Relaxed structures from a DFT study of interstitial Cl in amorphous In-Ga-Zn oxide (In:Ga:Zn = 5:1:6)

They can include metastable forms and reference structures, such as a clean host or a free molecule. Learned potentials proposed many of the starting structures, and made any amorphous part.

A periodic cell (ClGa6In30O90Zn36, charge -1), relaxed in r2SCAN:
163
Lattice="12.7451 0 0 0 12.7451 0 0 0 12.7451" pbc="T T T"
O 6.199 1.64 0
O 6.804 4.52 0.168
Ga 2.964 5.138 0.172
O 9.011 12.543 0.203
O 10.558 6.285 0.284
O 1.167 11.53 0.271
O 3.742 3.493 0.521
O 4.8 11.026 0.474
O 4.142 6.475 0.551
O 9.379 8.945 0.583
Zn 8.602 4.012 0.833
Zn 11.334 9.251 0.769
O 1.214 1.694 0.861
O 1.383 5.687 1.004
Zn 12.47 2.887 1.124
Zn 3.001 11.652 1.082
Zn 12.436 12.561 1.101
Zn 8.979 10.871 1.25
O 11.007 11.105 1.342
In 5.774 3.124 1.45
O 2.603 9.46 1.484
In 9.156 7.024 1.631
O 7.127 7.062 1.722
Zn 3.304 7.617 1.812
In 9.375 1.272 1.875
In 5.657 9.628 1.919
O 11.477 1.238 2.096
O 7.717 2.576 2.143
In 2.65 2.247 2.179
O 9.139 4.975 2.393
O 12.253 8.727 2.46
O 7.655 10.066 2.48
O 4.624 2.095 2.848
O 12.277 3.873 2.841
O 2.966 12.627 2.825
O 2.841 4.222 2.997
O 4.812 8.063 3.103
In 1.328 9.462 3.133
In 1.119 5.386 3.188
O 0.403 11.432 3.198
O 9.053 12.339 3.21
O 5.892 4.618 3.286
O 2.054 7.32 3.335
Zn 6.202 6.625 3.38
In 11.03 11.455 3.444
Zn 10.702 4.911 3.555
O 9.71 7.523 3.574
O 5.293 10.995 3.597
In 4.826 0.298 3.767
In 7.951 3.755 3.879
Ga 11.432 8.097 3.948
Zn 7.311 11.454 3.885
O 1.31 1.753 3.95
O 9.674 2.356 3.965
Zn 8.463 9.032 3.985
Ga 1.531 12.633 3.985
In 11.817 2.108 4.089
O 12.053 6.254 4.066
Ga 4.244 4.334 4.194
O 10.391 9.803 4.538
O 6.777 0.479 4.634
O 7.293 7.479 4.806
O 11.19 0.173 4.949
Zn 9.123 0.762 4.901
In 3.491 7.774 4.855
O 2.453 9.727 4.882
O 9.393 4.88 5.133
O 4.292 5.887 5.291
Zn 4.294 10.522 5.263
O 1.527 4.904 5.415
Zn 8.97 6.709 5.375
O 7.677 10.196 5.484
O 3.883 3.114 5.569
O 12.419 8.396 5.582
In 1.747 2.829 5.832
O 7.153 3.289 5.785
O 1.429 12.305 5.771
O 4.278 12.463 5.856
In 0.13 6.344 6.042
O 12.422 2.602 6.055
Zn 6.616 8.526 6.247
O 4.696 8.906 6.267
Zn 12.339 12.451 6.395
O 1.977 7.387 6.526
In 6.194 0.556 6.598
In 10.773 9.415 6.588
O 8.618 0.257 6.733
Zn 5.545 3.63 6.675
Zn 8.631 4.062 6.728
O 9.892 7.567 6.84
In 1.317 9.409 6.815
Ga 8.181 11.147 6.95
Ga 2.799 12.431 7.044
In 3.04 5.618 7.055
O 12.353 10.602 7.235
O 2.195 1.445 7.509
O 11.888 5.39 7.541
Zn 11.694 3.461 7.592
O 2.694 10.693 7.71
O 6.588 11.566 7.741
O 5.501 1.977 7.837
O 9.739 2.981 7.884
O 9.555 10.507 7.915
O 4.602 4.579 8.039
O 11.828 0.34 8.153
O 6.584 8.327 8.189
In 9.877 0.946 8.277
O 1.945 4.191 8.251
O 8.323 5.461 8.267
Zn 4.575 8.655 8.264
In 10.355 6.316 8.498
In 3.473 2.713 8.677
O 3.52 7.056 8.819
Zn 0.708 1.252 8.948
O 0.831 8.963 9.11
Zn 12.26 11.334 9.103
Cl 3.986 12.705 9.3
O 12.238 2.823 9.401
In 7.147 6.812 9.388
Zn 8.822 3.879 9.466
Zn 6.013 1.564 9.649
Zn 9.55 9.71 9.707
Zn 2.368 10.512 9.664
In 6.343 10.943 9.686
Zn 4.175 5.405 9.785
O 4.652 9.827 9.844
O 10.389 7.901 9.884
O 1.141 12.129 9.862
In 1.946 7.449 10.12
O 7.531 2.763 10.242
In 0.937 4.199 10.188
O 10.218 4.912 10.247
O 9.717 0.926 10.33
O 1.984 2.253 10.425
O 4.725 2.946 10.379
O 0.259 6.243 10.444
Zn 12.082 8.793 10.417
O 11.118 10.644 10.52
O 5.819 5.789 10.632
O 7.97 10.146 10.617
O 6.54 0.007 10.706
O 2.683 5.285 11.06
In 11.061 2.59 11.184
Zn 6.255 3.903 11.159
O 2.576 9.159 11.246
Zn 9.771 6.5 11.306
O 7.948 7.12 11.329
Zn 10.555 12.197 11.582
In 1.374 0.482 11.697
In 8.03 1.228 11.714
Zn 3.576 2.282 11.762
Zn 4.424 9.55 11.788
O 11.985 0.756 11.936
Zn 7.859 8.969 12.094
O 12.436 3.91 12.152
O 12.595 8.404 12.286
O 3.398 0.473 12.413
Zn 5.292 12.725 12.355
In 12.524 6.112 12.502
O 9.515 2.586 12.681
In 6.16 6.574 12.678
O 5.948 8.724 12.663
Zn 1.343 9.612 12.69

A periodic cell (ClGa6In30O90Zn36, charge -1), relaxed in HSE06:
163
Lattice="12.7451 0 0 0 12.7451 0 0 0 12.7451" pbc="T T T"
O 6.217 1.642 0.008
O 6.787 4.512 0.176
Ga 2.966 5.134 0.18
O 9.014 12.558 0.204
O 10.577 6.329 0.277
O 1.171 11.54 0.274
O 3.748 3.493 0.534
O 4.802 11.027 0.475
O 4.141 6.469 0.556
O 9.368 8.946 0.589
Zn 8.586 4.002 0.834
Zn 11.325 9.238 0.789
O 1.238 1.712 0.86
O 1.378 5.676 1.008
Zn 12.484 2.89 1.132
Zn 3.005 11.672 1.082
Zn 12.418 12.554 1.095
Zn 8.982 10.877 1.253
O 11.003 11.1 1.37
In 5.779 3.113 1.458
O 2.596 9.454 1.486
In 9.165 7.019 1.63
O 7.147 7.034 1.701
Zn 3.315 7.619 1.82
In 9.38 1.271 1.881
In 5.653 9.646 1.92
O 11.475 1.247 2.094
In 2.655 2.254 2.189
O 7.725 2.578 2.153
O 9.154 4.975 2.378
O 12.266 8.727 2.475
O 7.644 10.079 2.48
O 4.625 2.064 2.822
O 2.967 12.62 2.841
O 12.291 3.871 2.854
O 2.832 4.217 3.01
O 4.816 8.078 3.103
In 1.334 9.46 3.127
In 1.124 5.387 3.191
O 0.401 11.42 3.213
O 9.055 12.35 3.22
O 5.881 4.62 3.283
O 2.064 7.311 3.34
Zn 6.212 6.634 3.361
In 11.031 11.451 3.455
Zn 10.711 4.908 3.552
O 9.724 7.534 3.559
O 5.287 11.007 3.59
In 4.818 0.298 3.78
O 1.31 1.75 3.945
In 7.963 3.763 3.874
Zn 7.306 11.461 3.894
O 9.683 2.359 3.966
Ga 11.442 8.093 3.952
Zn 8.463 9.038 3.98
Ga 1.523 12.632 3.981
In 11.82 2.108 4.087
O 12.068 6.253 4.068
Ga 4.239 4.352 4.196
O 10.401 9.803 4.544
O 6.748 0.469 4.671
O 7.304 7.486 4.792
O 11.206 0.177 4.934
Zn 9.14 0.766 4.909
In 3.484 7.767 4.861
O 2.437 9.708 4.88
O 9.399 4.885 5.117
Zn 4.277 10.51 5.242
O 4.269 5.889 5.303
O 1.529 4.899 5.434
Zn 8.981 6.714 5.361
O 3.874 3.11 5.546
O 7.68 10.205 5.486
O 12.416 8.38 5.589
In 1.749 2.821 5.811
O 7.149 3.35 5.764
O 1.429 12.325 5.767
O 4.261 12.445 5.859
O 12.431 2.617 6.043
In 0.132 6.338 6.04
Zn 6.608 8.52 6.235
O 4.688 8.903 6.258
Zn 12.339 12.444 6.39
O 1.969 7.381 6.536
In 6.15 0.5 6.619
In 10.778 9.399 6.582
O 8.657 0.25 6.744
Zn 5.528 3.603 6.662
Zn 8.633 4.074 6.717
O 9.9 7.561 6.834
In 1.311 9.399 6.813
Ga 8.205 11.154 6.942
Ga 2.785 12.433 7.047
In 3.024 5.609 7.064
O 12.352 10.59 7.22
O 2.2 1.459 7.505
O 11.879 5.41 7.534
Zn 11.708 3.477 7.593
O 2.662 10.697 7.707
O 5.51 1.96 7.823
O 6.624 11.56 7.759
O 9.745 2.988 7.873
O 9.556 10.471 7.896
O 4.576 4.558 8.033
O 11.826 0.347 8.143
O 6.575 8.256 8.169
In 9.891 0.97 8.275
O 1.944 4.203 8.287
O 8.324 5.462 8.265
Zn 4.597 8.636 8.274
In 10.345 6.319 8.492
In 3.46 2.716 8.684
O 3.503 7.052 8.827
Zn 0.706 1.262 8.955
O 0.819 8.967 9.116
Zn 12.258 11.341 9.087
Cl 3.987 12.697 9.271
O 12.233 2.834 9.418
In 7.14 6.779 9.391
Zn 8.832 3.879 9.459
Zn 6.018 1.58 9.646
Zn 9.545 9.71 9.698
Zn 2.336 10.52 9.657
In 6.359 10.961 9.7
Zn 4.16 5.401 9.784
O 4.698 9.825 9.845
O 10.391 7.902 9.871
O 1.131 12.143 9.87
In 1.937 7.467 10.108
In 0.939 4.198 10.207
O 10.21 4.939 10.232
O 9.72 0.95 10.321
O 7.534 2.773 10.251
O 1.971 2.247 10.432
O 4.713 2.93 10.374
Zn 12.068 8.803 10.431
O 0.29 6.246 10.473
O 11.11 10.656 10.502
O 5.809 5.778 10.633
O 7.966 10.135 10.618
O 6.545 0.019 10.704
O 2.686 5.252 11.077
In 11.075 2.577 11.202
Zn 6.239 3.892 11.167
O 2.582 9.167 11.225
Zn 9.774 6.516 11.299
O 7.935 7.105 11.318
Zn 10.546 12.212 11.559
In 1.375 0.481 11.704
In 8.034 1.24 11.716
Zn 3.556 2.293 11.768
Zn 4.435 9.553 11.78
O 11.991 0.753 11.94
Zn 7.846 8.948 12.091
O 12.425 3.914 12.155
O 12.598 8.421 12.293
O 3.398 0.468 12.391
Zn 5.293 12.737 12.354
In 12.533 6.116 12.509
O 9.518 2.585 12.677
In 6.152 6.564 12.679
O 5.939 8.712 12.685
Zn 1.359 9.618 12.681
